Relaxed point defects in WSiFe (F-43m)

Each is one defect in a periodic cell, named by the atoms that it adds and removes. Nearby atoms may have rearranged, and its site needn't be the most stable one. Unless it was free, the lattice is the bulk crystal's, which may come from another functional.

One W vacancy (Fe16Si16W15, charge +2, atomic moments summing to 2.1 μB), loosely relaxed in r2SCAN:
47
Lattice="-5.5115 5.5115 -5.5115 5.5115 5.5115 -5.5115 -5.5115 -5.5115 -5.5115" pbc="T T T"
Fe -6.772 4.243 -15.26
Fe -4.103 4.104 -12.387
Fe -1.416 6.879 -12.437
Fe -1.299 1.304 -12.32
W -8.284 2.734 -11.079
W -5.512 0.003 -11.02
W -2.733 2.731 -10.971
Si -5.513 2.769 -11.016
Si -2.756 5.513 -11.02
Fe 1.253 1.266 -9.756
Fe -4.095 6.92 -9.656
Fe -4.156 1.403 -9.625
Fe -1.405 4.148 -9.621
Si -2.687 -2.686 -8.334
W -8.286 -0.057 -8.292
Si -5.511 0.003 -8.258
W -2.735 0.059 -8.293
Si 2.686 2.689 -8.335
W -5.565 2.771 -8.255
W -0.06 2.757 -8.27
Si -5.51 5.51 -8.321
Si 0.001 5.515 -8.281
W 0.059 8.272 -8.272
Si -8.209 -2.812 -8.208
Si -0.001 0 -8.177
Si -2.811 2.812 -8.212
W 2.777 5.467 -8.243
W -2.776 5.559 -8.242
Fe -4.096 -1.364 -6.924
Fe -1.405 1.409 -6.875
Fe 1.355 4.107 -6.92
Fe -1.353 6.918 -6.921
Fe -4.201 4.204 -6.819
W 2.774 2.78 -5.564
Si -5.516 -2.678 -5.523
W -5.511 0.004 -5.516
Si -2.756 0.004 -5.509
W 0 0 -5.499
Si -5.506 2.689 -5.524
Si 0.002 2.746 -5.504
W -2.778 2.783 -5.462
Si -2.701 5.51 -5.517
Si 2.701 5.515 -5.515
Fe -1.417 -1.409 -4.145
Fe -4.103 1.367 -4.109
Fe -1.354 4.109 -4.112
W 0.055 2.744 -2.744

One W vacancy (Fe16Si16W15, charge +4, atomic moments summing to 2.2 μB), loosely relaxed in r2SCAN:
47
Lattice="-5.5115 5.5115 -5.5115 5.5115 5.5115 -5.5115 -5.5115 -5.5115 -5.5115" pbc="T T T"
Fe -6.738 4.278 -15.297
Si -2.696 2.688 -13.708
Fe -4.101 4.101 -12.391
Fe -1.422 6.869 -12.444
W -8.271 2.738 -11.09
W -2.725 8.29 -11.085
W -5.513 0.001 -11.023
W -2.732 2.737 -10.962
Si -5.503 2.769 -11.022
Si -0.001 2.854 -11.015
Si -2.762 5.512 -11.023
Fe 1.221 1.227 -9.798
Fe -4.096 6.924 -9.662
Fe -4.148 1.407 -9.617
Fe -1.42 4.154 -9.609
Si -5.513 5.5 -8.361
Si -2.696 -2.683 -8.338
W -8.272 -0.064 -8.288
Si -5.503 0.002 -8.256
W -2.73 0.063 -8.291
W -0.071 2.75 -8.277
Si 2.671 2.678 -8.347
W -5.583 2.767 -8.26
Si 0.01 5.514 -8.276
W -2.758 5.578 -8.251
W 0.043 8.295 -8.297
Si -0.003 0.014 -8.171
Si -2.84 2.837 -8.188
Fe -4.099 -1.364 -6.926
Fe -1.421 1.418 -6.871
Fe 1.368 4.104 -6.921
Fe -1.342 6.926 -6.929
Fe -6.746 -4.268 -6.749
Fe -4.274 4.276 -6.748
W -5.512 0.001 -5.511
Si -2.762 0.001 -5.511
W -0.001 0.002 -5.514
Si -5.514 2.664 -5.529
Si 0.01 2.748 -5.51
Si -2.676 5.513 -5.515
Si 2.681 5.511 -5.515
W -2.759 2.775 -5.447
Fe -1.422 -1.418 -4.156
Fe -4.099 1.366 -4.103
Fe -1.342 4.099 -4.101
W -2.727 -0.059 -2.737
W 0.045 2.731 -2.733

One W vacancy (Fe16Si16W15, charge -2, atomic moments summing to 1.9 μB), relaxed in r2SCAN:
47
Lattice="-5.5115 5.5115 -5.5115 5.5115 5.5115 -5.5115 -5.5115 -5.5115 -5.5115" pbc="T T T"
Fe -4.134 6.879 -15.152
Fe -4.125 4.124 -12.399
Si -8.284 0.005 -11.026
W -8.286 2.735 -11.037
W -2.74 2.735 -11.004
Si -5.513 2.763 -11.023
Si -2.753 5.514 -11.02
Fe -1.356 -1.339 -9.682
Fe -4.145 1.385 -9.642
Fe -1.384 4.139 -9.643
Si -2.72 -2.721 -8.3
W -8.28 -0.021 -8.289
Si -5.511 -0.001 -8.265
W -2.737 0.031 -8.293
W -0.024 2.743 -8.287
Si 2.731 2.734 -8.288
W -5.536 2.774 -8.255
Si -0.002 5.515 -8.27
W 0.037 8.286 -8.287
Si -8.243 -2.773 -8.248
Si 0.003 0.002 -8.242
Si -2.779 2.78 -8.246
W -2.774 5.523 -8.248
W 2.771 5.489 -8.25
Fe -4.116 -1.375 -6.911
Fe -6.898 1.372 -6.899
Fe -1.387 1.388 -6.887
Fe -4.136 4.127 -6.881
Fe 1.367 4.127 -6.898
Fe -1.369 6.906 -6.907
Fe 4.115 6.874 -6.877
Si -5.508 -2.757 -5.516
W -5.51 -0.008 -5.516
Si -2.752 -0.001 -5.511
W 0.002 0.003 -5.505
Si -5.509 2.736 -5.511
W -2.77 2.777 -5.494
Si 0.001 2.757 -5.508
W 2.776 2.78 -5.543
W -0.01 5.515 -5.516
Si 2.736 5.513 -5.512
Fe -1.385 -1.384 -4.142
Fe -4.124 1.373 -4.126
Fe 1.396 1.399 -4.139
Fe -1.367 4.131 -4.133
Si 0.003 0.005 -2.753
W 0.019 2.736 -2.738

One W vacancy (Fe16Si16W15, charge -4), loosely relaxed in r2SCAN:
47
Lattice="-5.5115 5.5115 -5.5115 5.5115 5.5115 -5.5115 -5.5115 -5.5115 -5.5115" pbc="T T T"
Si -2.77 2.77 -13.787
Fe -1.472 1.483 -12.481
Fe -4.141 4.153 -12.406
Si -8.236 0.005 -11.018
Si -2.655 0.005 -11.022
W -8.268 2.749 -11.046
W -2.753 2.75 -11.031
Si -0.015 2.714 -11.027
Si -5.505 2.759 -11.014
Si -2.759 5.513 -11.02
Si -0.017 8.301 -11.014
Fe -9.584 1.39 -9.663
Fe -4.136 1.382 -9.644
Fe -6.891 4.126 -9.649
Fe -1.38 4.137 -9.634
Fe -4.138 6.873 -9.65
Fe -1.466 9.546 -9.583
W -8.283 -0.007 -8.295
Si -5.504 0.008 -8.26
W -2.739 -0.017 -8.296
Si -0.015 -0.002 -8.315
W 0.004 2.733 -8.3
Si -2.767 2.77 -8.251
Si 0.006 5.509 -8.269
W -0.002 8.284 -8.292
W -5.514 -2.769 -8.248
W -5.509 2.783 -8.236
W -2.772 5.52 -8.241
W 2.772 5.53 -8.245
Fe -4.139 -1.376 -6.885
Fe -6.888 1.374 -6.909
Fe -1.379 1.384 -6.892
Fe -4.079 4.127 -6.864
Fe 1.378 4.133 -6.895
Fe -1.361 6.886 -6.891
W -5.514 -0.003 -5.514
Si -2.761 0.001 -5.509
W -0.003 0 -5.516
W -2.756 2.765 -5.495
Si 0.006 2.757 -5.514
W 2.756 2.762 -5.512
W 0.036 5.514 -5.514
Fe -4.14 1.375 -4.146
Fe -1.362 4.139 -4.142
Si -2.764 -2.764 -2.77
Si -0.015 0.01 -2.715
Si 2.745 2.748 -2.75

One W vacancy (Fe16Si16W15, charge +3, atomic moments summing to 0.9 μB), loosely relaxed in r2SCAN:
47
Lattice="-5.5115 5.5115 -5.5115 5.5115 5.5115 -5.5115 -5.5115 -5.5115 -5.5115" pbc="T T T"
Fe -6.764 4.249 -15.266
W -5.448 2.767 -13.787
Fe -6.856 1.415 -12.43
Fe -4.096 4.102 -12.384
W -8.265 2.749 -11.087
W -5.501 0.004 -11.018
W -2.731 2.73 -10.966
Si -5.5 2.764 -11.016
Si -0.02 2.868 -11.036
Si -2.76 5.515 -11.012
Fe 1.187 1.193 -9.831
Fe -6.93 4.089 -9.67
Fe -6.858 -1.402 -9.613
Fe -4.149 1.401 -9.624
Fe -1.41 4.157 -9.608
Fe 1.406 6.878 -9.611
W -5.45 -2.77 -8.251
W -8.267 -0.062 -8.278
Si -5.501 0.003 -8.262
W -2.734 0.064 -8.293
Si 2.666 2.677 -8.349
W -5.565 2.774 -8.252
W -0.074 2.756 -8.27
Si 0.002 5.518 -8.274
Si -2.685 8.336 -8.335
Si -8.201 -2.816 -8.205
Si -2.826 2.821 -8.205
W -2.779 5.571 -8.24
Si -0.017 -0.003 -8.147
Fe -4.091 -1.358 -6.925
Fe -6.931 1.354 -6.939
Fe -1.412 1.42 -6.868
Fe 1.354 4.101 -6.925
Fe -6.792 -4.221 -6.797
Fe -4.216 4.219 -6.805
W 2.78 2.782 -5.567
W -5.508 0.011 -5.508
Si -2.76 0.012 -5.507
W 0.003 0.007 -5.497
Si -5.513 2.684 -5.526
W -2.779 2.786 -5.452
Si 0.002 2.751 -5.503
Si -2.672 5.5 -5.527
Si 2.706 5.51 -5.518
Fe 1.411 1.417 -4.149
Si -0.003 -0.004 -2.819
W -2.731 -0.048 -2.732

One W vacancy (Fe16Si16W15, charge +1, atomic moments summing to 1 μB), loosely relaxed in r2SCAN:
47
Lattice="-5.5115 5.5115 -5.5115 5.5115 5.5115 -5.5115 -5.5115 -5.5115 -5.5115" pbc="T T T"
Fe -6.782 4.232 -15.253
Si -2.703 2.704 -13.725
Fe -4.108 4.11 -12.394
W -8.288 2.73 -11.065
W -2.734 2.732 -10.979
Si -5.511 2.766 -11.017
Si 0.002 2.81 -11.011
Si -2.756 5.513 -11.022
Fe 1.322 1.326 -9.699
Fe -4.102 6.917 -9.655
Fe -4.149 1.397 -9.631
Fe -1.405 4.143 -9.623
Si -2.696 -2.693 -8.328
W -8.288 -0.042 -8.296
Si -5.51 0.003 -8.26
W -2.736 0.05 -8.294
W -0.06 2.745 -8.282
Si 2.696 2.708 -8.316
W -5.57 2.769 -8.257
Si -5.511 5.501 -8.321
Si 0 5.509 -8.274
W 0.05 8.275 -8.276
Si 0.004 0.022 -8.204
Si -2.814 2.806 -8.219
W -2.775 5.553 -8.243
Fe -4.102 -1.37 -6.918
Fe -6.918 1.367 -6.92
Fe -1.406 1.406 -6.881
Fe 1.364 4.115 -6.912
Fe -1.356 6.916 -6.918
Fe -6.809 -4.209 -6.812
Fe -4.187 4.184 -6.84
W 2.776 2.78 -5.563
W -5.516 -0.004 -5.515
Si -2.756 0.002 -5.51
W -0.004 0.002 -5.51
Si -5.508 2.695 -5.532
W -2.777 2.783 -5.47
Si 0.002 2.751 -5.511
Si -2.741 5.514 -5.513
W -0.016 5.511 -5.512
Si 2.699 5.514 -5.514
Fe -1.406 -1.404 -4.147
Fe -4.108 1.369 -4.111
Fe -1.357 4.111 -4.113
W -2.734 -0.045 -2.734
W 0.048 2.743 -2.743

One W vacancy (Fe16Si16W15, charge +5, atomic moments summing to 1.3 μB), loosely relaxed in r2SCAN:
47
Lattice="-5.5115 5.5115 -5.5115 5.5115 5.5115 -5.5115 -5.5115 -5.5115 -5.5115" pbc="T T T"
Si -2.687 2.679 -13.7
Si -5.511 5.51 -13.685
Fe -6.871 1.416 -12.436
Fe -4.095 4.095 -12.386
Fe -1.215 1.216 -12.233
W -2.729 8.29 -11.09
W -5.511 0.003 -11.021
W -2.736 2.738 -10.955
Si -5.512 2.767 -11.022
Si -2.756 5.514 -11.022
Fe -1.21 -1.21 -9.809
Fe 1.202 1.208 -9.817
Fe -6.869 -1.41 -9.61
Fe -4.15 1.413 -9.612
Fe -1.413 4.15 -9.608
Si -5.512 5.51 -8.364
Si -2.69 -2.678 -8.344
W -8.293 -0.065 -8.292
Si -5.511 0.003 -8.256
W -2.73 0.069 -8.292
Si -8.333 2.681 -8.343
W -0.05 2.726 -8.301
Si 0 5.514 -8.272
W -2.775 5.581 -8.25
W 0.051 8.298 -8.301
W -5.569 2.782 -8.245
Si -2.823 2.837 -8.187
Fe -4.092 -1.357 -6.931
Fe -6.93 1.36 -6.931
Fe -1.413 1.418 -6.877
Fe 1.358 4.099 -6.926
Fe -4.287 4.295 -6.728
W -2.783 -2.776 -5.579
Si -5.51 -2.656 -5.518
W -5.512 0.002 -5.511
Si -2.755 0.005 -5.511
W 0 0.002 -5.516
Si -5.513 2.664 -5.519
Si 0.002 2.75 -5.51
Si -2.669 5.512 -5.516
Si 2.671 5.508 -5.516
W -2.773 2.776 -5.443
Fe -1.42 -1.417 -4.154
Fe 1.418 1.418 -4.152
Fe -4.098 1.366 -4.097
W -2.734 -0.065 -2.739
W 0.058 2.731 -2.733

One W vacancy (Fe16Si16W15, charge -5, atomic moments summing to 0.9 μB), loosely relaxed in r2SCAN:
47
Lattice="-5.5115 5.5115 -5.5115 5.5115 5.5115 -5.5115 -5.5115 -5.5115 -5.5115" pbc="T T T"
Fe -4.143 4.142 -12.408
Si -8.298 0.017 -11.008
W -5.495 0.003 -11.024
Si -2.656 0.002 -11.023
W -8.278 2.742 -11.019
W -2.74 2.737 -11.042
Si -0.001 2.665 -11.021
Si -5.507 2.761 -11.021
Si -2.757 5.509 -11.024
Si -0.016 8.308 -11.01
Fe -6.877 4.137 -9.653
Fe -4.138 6.877 -9.654
Fe -4.138 1.377 -9.649
Fe -9.535 1.457 -9.572
Fe -1.375 4.133 -9.648
Fe -1.472 9.549 -9.568
Si -0.001 0.003 -8.359
W -8.278 0.008 -8.286
Si -5.507 0.003 -8.262
W -2.74 -0.016 -8.29
W 0.015 2.74 -8.287
Si -8.248 2.773 -8.252
W -5.51 2.774 -8.253
Si -2.754 2.758 -8.266
W -2.769 5.511 -8.253
Si 0.001 5.509 -8.269
W 2.766 5.524 -8.256
W -0.009 8.281 -8.283
Fe -4.143 -1.38 -6.884
Fe -6.878 1.374 -6.89
Fe -1.375 1.379 -6.895
Fe -4.104 4.126 -6.9
Fe 1.375 4.144 -6.883
Fe -1.367 6.88 -6.888
W -5.511 -0.013 -5.514
Si -2.756 0 -5.515
W 0 0.001 -5.528
W -2.769 2.774 -5.516
Si 0 2.754 -5.515
W 2.765 2.771 -5.504
Fe -4.139 1.373 -4.149
Fe -1.366 4.14 -4.147
Si -2.772 2.773 -2.772
Si -0.016 0.015 -2.716
W -0.009 2.744 -2.745
Si 2.74 2.741 -2.741
Fe -1.47 1.458 -1.478

One interstitial W atom (Fe16Si16W17, charge +4), relaxed in r2SCAN:
49
Lattice="-5.5115 5.5115 -5.5115 5.5115 5.5115 -5.5115 -5.5115 -5.5115 -5.5115" pbc="T T T"
Si -5.454 5.442 -13.702
Fe -4.142 4.146 -12.417
W -2.863 2.851 -11.135
W -5.5 0.005 -11.02
W -8.26 2.741 -11.016
Si -5.554 2.752 -11.025
W -0.017 5.52 -11.012
Si -2.758 5.554 -11.024
Si -0.002 8.231 -11.019
W -2.743 8.268 -11.016
Fe -9.635 1.354 -9.664
Fe -4.134 1.39 -9.652
Fe -1.401 4.128 -9.66
Fe -1.363 9.645 -9.651
W -1.361 1.373 -9.649
Fe -6.891 4.123 -9.648
Fe 1.377 6.885 -9.645
W -8.239 0.009 -8.284
Si -5.527 0.001 -8.267
W -5.536 2.745 -8.281
Si -8.262 2.752 -8.267
W -2.742 5.537 -8.284
Si 0.002 5.514 -8.265
W -0.012 8.236 -8.282
Si -2.753 8.253 -8.266
W -2.846 -0.09 -8.153
Si -2.814 2.816 -8.197
W 0.079 2.837 -8.161
Fe -4.155 -1.397 -6.861
Fe -6.887 1.376 -6.902
Fe -1.387 1.369 -6.87
Fe -4.122 4.119 -6.905
Fe 1.415 4.156 -6.855
Fe -1.374 6.886 -6.902
Si -5.468 -2.697 -5.588
W -5.399 5.415 -5.625
Si 2.718 5.459 -5.579
Si -2.764 -0.005 -5.469
W -0.018 0.012 -5.487
W -2.74 2.74 -5.487
Si 0.01 2.757 -5.486
Si -2.701 5.511 -5.514
Fe 1.378 1.378 -4.136
Fe -1.37 4.132 -4.138
W -2.753 -0.003 -2.756
Si -0.004 0.004 -2.792
Si -2.751 2.75 -2.79
W -0.003 2.753 -2.769
Fe -1.376 1.377 -1.408

One interstitial W atom (Fe16Si16W17, charge +6, atomic moments summing to 2 μB), relaxed in r2SCAN:
49
Lattice="-5.5115 5.5115 -5.5115 5.5115 5.5115 -5.5115 -5.5115 -5.5115 -5.5115" pbc="T T T"
Si -5.463 5.442 -13.697
Fe -4.142 4.148 -12.42
W -2.872 2.849 -11.136
W -5.518 0.01 -11.014
W -8.251 2.74 -11.012
Si -5.55 2.756 -11.021
Si -2.757 5.544 -11.022
W -0.014 5.529 -11.016
Si 0 8.235 -11.019
W -2.744 8.25 -11.018
Fe -9.641 1.365 -9.653
W -1.365 1.372 -9.669
Fe -1.391 4.128 -9.651
Fe -4.13 6.888 -9.65
Fe -4.13 1.385 -9.646
Fe -6.889 4.126 -9.649
Fe -1.365 9.646 -9.647
W -8.241 0.01 -8.283
Si -5.538 -0.003 -8.265
W -5.535 2.743 -8.282
Si -8.245 2.757 -8.264
W -2.74 5.537 -8.28
Si 0.007 5.521 -8.267
W -0.013 8.235 -8.277
Si -2.76 8.251 -8.268
W -2.86 -0.088 -8.151
Si -2.804 2.819 -8.194
W 0.099 2.837 -8.155
Fe -4.15 -1.4 -6.869
Fe -6.887 1.376 -6.9
Fe -1.382 1.373 -6.882
Fe -4.122 4.115 -6.908
Fe 1.403 4.154 -6.866
Fe -1.375 6.886 -6.899
Si -5.459 -2.678 -5.581
W -5.392 5.414 -5.627
Si 2.702 5.44 -5.577
Si -2.762 -0.006 -5.473
W -0.017 0.013 -5.489
W -2.739 2.739 -5.489
Si 0.008 2.758 -5.482
Si -2.71 5.508 -5.51
Fe -4.135 1.374 -4.138
Fe -1.373 4.132 -4.139
W -2.743 0.006 -2.769
Si 0.002 0.004 -2.793
W -0.012 2.745 -2.776
Si -2.757 2.751 -2.791
Fe -1.376 1.377 -1.395

One interstitial W atom (Fe16Si16W17, charge +5, atomic moments summing to 2.9 μB), loosely relaxed in r2SCAN:
49
Lattice="-5.5115 5.5115 -5.5115 5.5115 5.5115 -5.5115 -5.5115 -5.5115 -5.5115" pbc="T T T"
Si -5.457 5.448 -13.709
Fe -4.15 4.154 -12.419
W -2.868 2.855 -11.119
Si -8.222 -0.003 -11.018
W -5.519 0.008 -11.016
W -8.258 2.745 -11.018
Si -5.55 2.755 -11.018
Si -2.756 5.543 -11.022
W -0.01 5.523 -11.019
Si 0.001 8.228 -11.017
W -2.749 8.252 -11.022
Fe -9.631 1.365 -9.656
W -1.377 1.369 -9.662
Fe -1.36 9.633 -9.653
Fe -4.14 1.387 -9.647
Fe -6.893 4.127 -9.65
Fe -1.386 4.138 -9.65
Fe -4.124 6.886 -9.649
W -8.251 0.003 -8.278
Si -5.538 -0.002 -8.268
W -5.538 2.744 -8.28
Si -8.248 2.756 -8.266
W -2.74 5.535 -8.278
Si 0.005 5.529 -8.268
W -0.005 8.245 -8.27
Si -2.759 8.252 -8.27
W -2.859 -0.088 -8.168
Si -2.808 2.82 -8.196
W 0.096 2.844 -8.171
Fe -4.154 -1.403 -6.869
Fe -6.888 1.375 -6.901
Fe -1.377 1.377 -6.885
Fe -4.119 4.115 -6.908
Fe 1.405 4.155 -6.872
Fe -1.377 6.887 -6.897
Si -5.455 -2.686 -5.573
W -5.392 5.41 -5.618
Si 2.7 5.439 -5.574
Si -2.76 -0.003 -5.485
W -0.014 0.011 -5.495
W -2.74 2.738 -5.487
Si 0.008 2.756 -5.486
Fe -4.13 1.372 -4.136
Fe -1.373 4.127 -4.138
W -2.741 0.007 -2.768
Si -0.002 0.004 -2.789
W -0.009 2.744 -2.771
Si -2.756 2.751 -2.776
Fe -1.368 1.372 -1.385

One interstitial Fe atom (Fe17Si16W16, charge +3, atomic moments summing to 3 μB), relaxed in r2SCAN:
49
Lattice="-5.5115 5.5115 -5.5115 5.5115 5.5115 -5.5115 -5.5115 -5.5115 -5.5115" pbc="T T T"
Si -5.49 5.469 -13.736
Fe -4.136 4.145 -12.417
W -2.826 2.83 -11.106
W -5.495 0.005 -11.018
W -8.273 2.745 -11.017
Si -5.533 2.753 -11.023
Si -2.755 5.539 -11.022
W -0.008 5.512 -11.018
Si -0.001 8.241 -11.02
W -2.749 8.269 -11.021
Fe 1.342 1.368 -9.652
Fe -1.385 4.124 -9.653
Fe -4.091 1.38 -9.647
Fe -1.366 1.378 -9.643
Fe -6.889 4.122 -9.648
Fe -4.133 6.889 -9.648
Fe -1.372 9.649 -9.649
W -8.266 0.006 -8.279
Si -5.524 -0.001 -8.265
W -5.51 2.746 -8.278
Si -8.258 2.754 -8.265
W -2.75 5.519 -8.276
Si 0 5.523 -8.266
Si -2.753 8.248 -8.266
W -0.003 8.255 -8.274
W -2.819 -0.076 -8.19
Si -2.778 2.792 -8.226
W 0.058 2.822 -8.196
Fe -4.14 -1.395 -6.875
Fe -6.888 1.375 -6.903
Fe -1.381 1.372 -6.892
Fe -4.128 4.119 -6.905
Fe 1.391 4.147 -6.874
Fe -1.374 6.887 -6.889
Si -5.496 -2.722 -5.555
W -5.44 5.433 -5.593
Si -2.758 -0.003 -5.482
W -0.006 0.004 -5.503
W -2.751 2.748 -5.503
Si 0.004 2.756 -5.492
Si -2.727 5.512 -5.511
Si 2.746 5.48 -5.548
Fe -4.133 1.374 -4.134
Fe -1.373 4.137 -4.138
W -2.753 -0.001 -2.756
Si -0.002 0.002 -2.781
Si -2.753 2.752 -2.779
W -0.001 2.752 -2.763
Fe -1.376 1.375 -1.384

One interstitial Fe atom (Fe17Si16W16, charge +5, atomic moments summing to 5 μB), relaxed in r2SCAN:
49
Lattice="-5.5115 5.5115 -5.5115 5.5115 5.5115 -5.5115 -5.5115 -5.5115 -5.5115" pbc="T T T"
Si -5.494 5.466 -13.736
Fe -6.888 1.376 -12.396
Fe -1.375 1.375 -12.394
Fe -4.137 4.146 -12.417
W -2.834 2.828 -11.104
W -5.511 0.007 -11.014
W -8.267 2.745 -11.015
Si -5.535 2.757 -11.02
Si -2.756 5.535 -11.019
Si 0.002 8.241 -11.019
W -2.752 8.251 -11.024
Fe -1.376 1.369 -9.666
Fe -4.095 1.379 -9.645
Fe 1.345 1.374 -9.646
Fe -6.888 4.125 -9.649
Fe -1.378 4.132 -9.648
Fe -4.133 6.887 -9.649
Fe -1.374 9.641 -9.649
W -8.265 0.006 -8.277
Si -5.534 -0.005 -8.265
W -5.512 2.745 -8.277
Si -8.245 2.76 -8.263
W -2.752 5.524 -8.267
Si 0.004 5.532 -8.267
Si -2.758 8.244 -8.267
W -0.002 8.25 -8.267
W -2.83 -0.074 -8.189
Si -2.77 2.799 -8.227
W 0.076 2.826 -8.19
Fe -4.137 -1.398 -6.881
Fe -6.888 1.375 -6.903
Fe -1.376 1.376 -6.903
Fe -4.128 4.115 -6.905
Fe 1.386 4.149 -6.88
W -5.43 5.436 -5.594
Si 2.732 5.461 -5.551
Si -5.489 -2.707 -5.55
W -5.513 0.012 -5.513
Si -2.756 -0.003 -5.488
W -0.008 0.006 -5.505
W -2.746 2.746 -5.506
Si 0.003 2.756 -5.488
Si -2.731 5.508 -5.509
Fe -4.128 1.374 -4.137
Fe -1.377 4.135 -4.138
W -2.743 0.005 -2.764
Si 0.001 0.001 -2.779
W -0.01 2.746 -2.764
Si -2.756 2.754 -2.777

Fe in place of one W atom (Fe17Si16W15, charge +2, atomic moments summing to 4 μB), loosely relaxed in r2SCAN:
48
Lattice="-5.5115 5.5115 -5.5115 5.5115 5.5115 -5.5115 -5.5115 -5.5115 -5.5115" pbc="T T T"
Fe -4.137 4.103 -12.417
W -8.286 2.732 -11.061
Si -5.525 2.746 -11.031
W -2.761 2.727 -11.022
Si -0.014 2.765 -11.033
Si -2.773 5.494 -11.036
Si -0.02 8.228 -11.036
Fe -4.159 1.369 -9.657
Fe -1.407 4.121 -9.653
Fe -4.134 6.883 -9.67
Fe -1.354 9.66 -9.697
W -8.289 -0.038 -8.293
Si -5.527 -0.013 -8.276
W -2.766 0.005 -8.294
Si -0.017 -0.013 -8.256
W -5.549 2.745 -8.278
W -0.043 2.739 -8.284
Si 2.716 2.716 -8.306
Si -2.795 2.76 -8.262
W -2.783 5.51 -8.273
Si -0.017 5.496 -8.289
W 2.748 5.48 -8.273
Si 2.761 8.233 -8.26
W 0.007 8.253 -8.283
Fe -4.135 -1.393 -6.921
Fe -6.921 1.358 -6.921
Fe -1.406 1.375 -6.905
Fe -4.186 4.147 -6.877
Fe 1.355 4.109 -6.917
Fe -1.384 6.88 -6.917
W -5.529 -0.017 -5.529
Si -2.773 -0.013 -5.525
W -0.017 -0.017 -5.53
Si -0.019 2.734 -5.522
W 2.741 2.747 -5.548
W -2.786 2.752 -5.512
Si -2.763 5.499 -5.52
W -0.018 5.496 -5.528
Si 2.73 5.496 -5.52
Fe -4.187 -4.184 -4.187
Fe -1.41 -1.407 -4.159
Fe -4.136 1.356 -4.142
Fe -1.382 4.108 -4.146
Si -0.018 -0.016 -2.794
W 0.004 2.736 -2.767
Si 2.761 2.764 -2.793
Fe -1.354 1.33 -1.365
Fe -0.019 -0.018 -0.021

Fe in place of one W atom (Fe17Si16W15, charge +4, atomic moments summing to 4 μB), loosely relaxed in r2SCAN:
48
Lattice="-5.5115 5.5115 -5.5115 5.5115 5.5115 -5.5115 -5.5115 -5.5115 -5.5115" pbc="T T T"
Fe -4.133 4.101 -12.419
Fe -1.41 6.863 -12.429
W -8.293 2.729 -11.058
Si -5.529 2.747 -11.039
W -2.767 2.728 -11.024
Si -0.017 2.76 -11.037
W -5.526 5.495 -11.039
Si -2.773 5.492 -11.032
Fe -4.157 1.366 -9.656
Fe -6.916 4.103 -9.674
Fe -1.406 4.12 -9.652
Fe -4.132 6.886 -9.669
Fe -1.35 9.67 -9.708
W -8.291 -0.034 -8.293
Si -5.531 -0.021 -8.274
W -2.766 -0.001 -8.297
Si -0.013 -0.012 -8.258
W -5.551 2.742 -8.277
W -0.037 2.738 -8.283
Si -2.796 2.768 -8.258
W -2.783 5.513 -8.271
Si -0.022 5.499 -8.286
W 2.744 5.475 -8.275
Si 2.763 8.23 -8.258
Si -2.746 8.274 -8.303
W 0.003 8.252 -8.288
Fe -4.133 -1.394 -6.923
Fe -1.411 1.369 -6.908
Fe 1.35 4.108 -6.914
Fe -4.184 4.15 -6.874
Fe -1.385 6.877 -6.916
W -5.525 -0.017 -5.526
Si -2.772 -0.016 -5.525
Si -5.526 2.72 -5.528
W -2.783 2.749 -5.513
Si -0.023 2.734 -5.52
W 2.748 2.749 -5.547
Si -2.769 5.499 -5.524
W -0.017 5.496 -5.526
Si 2.732 5.497 -5.533
Fe 5.493 5.518 -5.529
Fe -4.176 -4.174 -4.175
Fe -4.132 1.354 -4.137
Fe -1.39 4.111 -4.149
Si -2.797 -2.795 -2.797
Si -0.017 -0.014 -2.788
W 0.005 2.731 -2.766
Fe -1.361 1.326 -1.366

Fe in place of one W atom (Fe17Si16W15, charge +3, atomic moments summing to 3 μB), loosely relaxed in r2SCAN:
48
Lattice="-5.5115 5.5115 -5.5115 5.5115 5.5115 -5.5115 -5.5115 -5.5115 -5.5115" pbc="T T T"
Fe -6.829 4.176 -15.169
W -5.488 2.754 -13.764
Si -2.724 2.726 -13.742
Si -5.52 5.499 -13.698
Fe -4.116 4.119 -12.391
Fe -1.42 6.889 -12.435
W -8.297 2.719 -11.072
Si -2.867 0.036 -10.985
Si -5.518 2.763 -11.011
W -2.744 2.763 -10.992
W -5.517 5.503 -11.022
Si -2.76 5.518 -11.025
W -2.747 8.265 -11.047
Fe 1.235 1.261 -9.76
Fe -4.151 1.388 -9.636
Fe -1.39 4.142 -9.633
Si -5.468 5.531 -8.372
W -5.488 -2.741 -8.269
Si -2.724 -2.719 -8.296
W -8.295 -0.047 -8.305
Si -5.518 0.01 -8.259
W -2.745 0.031 -8.261
Si 2.691 2.692 -8.33
W -5.549 2.751 -8.272
W -0.046 2.751 -8.273
W -2.742 5.54 -8.258
Si 0.01 5.51 -8.278
Si -2.786 2.783 -8.239
Fe -4.115 -1.366 -6.905
Fe -1.39 1.391 -6.883
Fe 1.373 4.107 -6.916
Fe -4.131 4.162 -6.863
Fe -1.352 6.903 -6.903
Fe -6.83 -4.144 -6.847
Fe 4.822 4.863 -6.162
Si -5.519 -2.675 -5.523
W -5.516 0.003 -5.52
Si -2.76 -0.004 -5.504
Si -5.47 2.652 -5.493
Si 0.01 2.743 -5.511
W -2.742 2.767 -5.484
Si -2.707 5.497 -5.527
W -0.014 5.511 -5.513
Fe -1.419 -1.412 -4.135
Fe -4.114 1.368 -4.114
Fe 1.398 1.399 -4.146
Fe -1.352 4.121 -4.122
W -2.747 -0.023 -2.759
